Relaxed surfaces of Au3Ta8C4 (P-3m1)

Miller indices refer to the conventional cell with roughly a = 3.1 Å, c = 25.9 Å. A slab's termination, or an adsorbate's site, needn't be the most stable one. Unless it was free, the lattice is the bulk crystal's, which may come from another functional.

A (0001) slab (3 Au, 4 C and 8 Ta atoms), relaxed in RPBE:
15
Lattice="3.154 0 0 -1.577 2.7315 0 0 0 38.7643" pbc="T T F"
Au 1.577 0.91 7.442
Ta 0 0 9.652
C 0 1.821 10.881
Ta 1.577 0.91 12.114
Ta 0 0 14.623
C 0 1.821 15.855
Ta 1.577 0.91 17.081
Au 0 0 19.382
Ta 0 1.821 21.683
C 1.577 0.91 22.909
Ta 0 0 24.141
Ta 0 1.821 26.65
C 1.577 0.91 27.884
Ta 0 0 29.113
Au 0 1.821 31.322

A (0001) slab with H added as an adsorbate (12 Au, 16 C, 1 H and 32 Ta atoms), relaxed in RPBE with the first 32 atoms held:
61
Lattice="6.3081 0 0 -3.154 5.4629 0 0 0 38.7643" pbc="T T F"
Au 1.577 0.91 6.192
Au 4.731 0.91 6.192
Au 0 3.642 6.192
Au 3.154 3.642 6.192
Ta 0 0 8.402
Ta 3.154 0 8.402
Ta -1.577 2.731 8.402
Ta 1.577 2.731 8.402
C 0 1.821 9.631
C 3.154 1.821 9.631
C -1.577 4.552 9.631
C 1.577 4.552 9.631
Ta 1.577 0.91 10.864
Ta 4.731 0.91 10.864
Ta 0 3.642 10.864
Ta 3.154 3.642 10.864
Ta 0 0 13.373
Ta 3.154 0 13.373
Ta -1.577 2.731 13.373
Ta 1.577 2.731 13.373
C 0 1.821 14.605
C 3.154 1.821 14.605
C -1.577 4.552 14.605
C 1.577 4.552 14.605
Ta 1.577 0.91 15.831
Ta 4.731 0.91 15.831
Ta 0 3.642 15.831
Ta 3.154 3.642 15.831
Au 0 0 18.132
Au 3.154 0 18.132
Au -1.577 2.731 18.132
Au 1.577 2.731 18.132
Ta 0 1.821 20.438
Ta 3.154 1.821 20.439
Ta -1.577 4.553 20.439
Ta 1.577 4.553 20.439
C 1.577 0.911 21.663
C 4.731 0.911 21.663
C 0 3.641 21.663
C 3.154 3.642 21.662
Ta 0 0 22.894
Ta 3.154 0 22.894
Ta -1.577 2.731 22.894
Ta 1.577 2.731 22.894
Ta 0 1.821 25.413
Ta 3.154 1.823 25.401
Ta -1.579 4.551 25.401
Ta 1.579 4.551 25.401
C 1.579 0.91 26.641
C 4.729 0.91 26.641
C 0 3.644 26.641
C 3.154 3.642 26.63
Ta 3.154 0 27.849
Ta 1.579 2.733 27.863
Ta 4.729 2.733 27.863
Ta 3.154 5.461 27.863
Au 3.154 1.827 30.05
Au -1.582 4.55 30.05
Au 1.582 4.55 30.05
Au 0 1.821 30.153
H 0 1.821 31.802

A (0001) slab with H added as an adsorbate (12 Au, 16 C, 1 H and 32 Ta atoms), relaxed in RPBE with the first 32 atoms held:
61
Lattice="6.3081 0 0 -3.154 5.4629 0 0 0 38.7643" pbc="T T F"
Au 1.577 0.91 6.192
Au 4.731 0.91 6.192
Au 0 3.642 6.192
Au 3.154 3.642 6.192
Ta 0 0 8.402
Ta 3.154 0 8.402
Ta -1.577 2.731 8.402
Ta 1.577 2.731 8.402
C 0 1.821 9.631
C 3.154 1.821 9.631
C -1.577 4.552 9.631
C 1.577 4.552 9.631
Ta 1.577 0.91 10.864
Ta 4.731 0.91 10.864
Ta 0 3.642 10.864
Ta 3.154 3.642 10.864
Ta 0 0 13.373
Ta 3.154 0 13.373
Ta -1.577 2.731 13.373
Ta 1.577 2.731 13.373
C 0 1.821 14.605
C 3.154 1.821 14.605
C -1.577 4.552 14.605
C 1.577 4.552 14.605
Ta 1.577 0.91 15.831
Ta 4.731 0.91 15.831
Ta 0 3.642 15.831
Ta 3.154 3.642 15.831
Au 0 0 18.132
Au 3.154 0 18.132
Au -1.577 2.731 18.132
Au 1.577 2.731 18.132
Ta 0 1.828 20.439
Ta 3.154 1.829 20.438
Ta -1.578 4.559 20.437
Ta 1.578 4.559 20.437
C 1.577 0.917 21.661
C 4.731 0.917 21.661
C 0 3.65 21.662
C 3.154 3.649 21.663
Ta 0 0.007 22.891
Ta 3.154 0.008 22.893
Ta -1.577 2.739 22.892
Ta 1.577 2.739 22.892
Ta 0 1.835 25.388
Ta 3.154 1.827 25.404
Ta -1.572 4.567 25.405
Ta 1.572 4.567 25.405
C 1.571 0.926 26.637
C 4.737 0.926 26.637
C 0 3.644 26.639
C 3.154 3.654 26.629
Ta 0 0.015 27.834
Ta -1.577 2.745 27.849
Ta 1.577 2.745 27.849
Ta 0 5.46 27.898
Au 3.154 1.761 30.043
Au 0 1.913 30.041
Au -1.684 4.588 30.101
Au 1.684 4.588 30.101
H 3.154 4.494 31.27
